Relaxed point defects in Mg2AgGa3 (Cmcm)

Each is one defect in a periodic cell, named by the atoms that it adds and removes. Nearby atoms may have rearranged, and its site needn't be the most stable one. Unless it was free, the lattice is the bulk crystal's, which may come from another functional.

One Ga vacancy (Ag8Ga23Mg16), relaxed in r2SCAN:
47
Lattice="-5.5921 0 8.3936 -5.5921 0 -8.3936 5.5921 -9.2899 0" pbc="T T T"
Ga -1.242 -8.504 -6.295
Ag -2.599 -6.254 -6.295
Ga -4.298 -3.962 -6.295
Ag -5.616 -1.655 -6.295
Mg 0.018 -6.243 -4.722
Mg -2.902 -1.61 -4.708
Ga -2.771 -4.611 -4.209
Ga -5.472 -0.015 -4.216
Mg -2.778 -7.681 -3.669
Mg -5.596 -3.053 -3.654
Ag -0.13 -7.652 -2.078
Ga -4.252 -5.429 -2.131
Ga 1.34 -5.429 -2.065
Ga -1.282 -5.29 -2.109
Ag -2.921 -2.991 -2.071
Ga -7.042 -0.76 -2.14
Ga -1.45 -0.76 -2.057
Ga -4.095 -0.628 -2.016
Mg -2.815 -7.754 -0.506
Mg 2.814 -7.681 -0.528
Mg -0.004 -3.053 -0.543
Mg -5.555 -2.991 -0.514
Ga -2.794 -4.705 0.007
Ga -8.363 -4.611 0.012
Ga -11.065 -0.015 0.019
Ga -0.121 -9.246 0.088
Mg -0.035 -6.269 0.547
Mg -5.574 -6.243 0.526
Mg -8.494 -1.61 0.512
Mg -2.706 -1.559 0.539
Ga -1.911 -8.795 2.098
Ga 1.551 -8.462 2.098
Ag -2.935 -6.438 2.098
Ga -4.328 -4.054 2.098
Ga -1.324 -4.006 2.098
Ga -6.921 -3.695 2.098
Ag -5.165 -1.595 2.098
Mg -0.035 -6.269 3.649
Mg -2.706 -1.559 3.658
Ga -0.121 -9.246 4.108
Ga -2.794 -4.705 4.19
Mg -2.815 -7.754 4.703
Mg -5.555 -2.991 4.71
Ga -4.095 -0.628 6.212
Ag -0.13 -7.652 6.275
Ga -1.282 -5.29 6.306
Ag -2.921 -2.991 6.268
